Monoclinic GdRuO4 from first principles

The starting structure is a guess, made by putting other elements into another crystal's structure, and relaxing or resizing it with learned potentials.

How was it computed?
The geometry is from PBEsol (our DFT code, 420 eV cutoff) under symmetry constraints. Single-point runs followed with PBEsol+SOC (VASP).

Computing times, on virtual CPUs of a shared AMD EPYC server
Method | k-points | One run
PBEsol (our DFT code) | 5×7×5 | 2.6 min on 4 CPUs
PBEsol+SOC (VASP) | 5×7×5 | not given
r2SCAN (VASP) | 5×7×5 | not given
MS-B86bl (VASP) | 5×7×5 | not given
HSE06 (our DFT code) | 5×7×5 | 2.8 min on 16 CPUs
PBEsol+DMFT (w2dynamics) | 6×6×6 | not given
One run is the wall time to compute the 24-atom cell from scratch, at fixed geometry with those k-points, plus any analysis of its bands, orbitals and charges, which differs between methods. DMFT's k-points and times are for primitive cells, which can have fewer atoms, and one run covers its bands and all the iterations of its loop.

PBEsol: This metal's phonons change too much with the k-mesh or smearing to give. PBEsol: Without U the 4f levels lie too near the Fermi level. PBEsol+SOC: Without U the 4f levels lie too near the Fermi level; the spins' axis needn't be the easy one; such a functional's orbital moments tend to be too small, by 30 to 50% in metallic Fe and Co and several times over in CoO; the orbital moments and any gap depend on which of an open shell's states the run finds, which needn't be the lowest. Bulk GdRuO4 was computed with parallel spins. At its relaxed geometry under PBEsol, the lower of two antiparallel starts ends about 75 meV per magnetic atom lower, so the moment, gap and stability given are not the ground state's.

Where are the atoms?
The crystal is monoclinic, P21/c (No. 14), with a = 7.513 Å, b = 5.295 Å, c = 7.338 Å, β = 100.1°. Its sites are O 4e (0.115, 0.518, 0.174), 4e (0.180, 0.002, 0.127), 4e (0.664, 0.361, 0.051), 4e (0.446, 0.417, 0.307); Ru 4e (0.658, 0.229, 0.296); Gd 4e (0.150, 0.218, 0.397).

What is known of its stability?
At 0 K, PBEsol finds it unstable in this magnetic order.

What does the calculation predict?
Method | Band gap (eV) | Formation energy (eV/atom) | Spin moment per atom (μB) | Volume per atom (Å³)
PBEsol | 0.00 | −2.076 | 1.16 | 11.97
PBEsol+SOC | 0.15 | n/a | 1.15 | n/a

It has no band gap in PBEsol, and the states at the Fermi level are mainly Ru d and O p. The hybrid HSE06 in our DFT code disagrees on the spin moment per atom, giving 1.67 μB. r2SCAN in the program VASP disagrees on the spin moment per atom, giving 1.66 μB. Dynamical mean-field theory (PBEsol+DMFT in w2dynamics; U = 4.8 eV and J = 0.62 eV on Ru d; a static U of 8 eV on O p; no 4f states) describes the paramagnet at 600 K. Such results depend on U and J, and some true Mott insulators stay metals. The paramagnet is a bad metal, in which d electrons of Ru scatter too strongly to form quasiparticles, so it has no mass enhancement. It has unscreened d moments of up to 1.3 μB.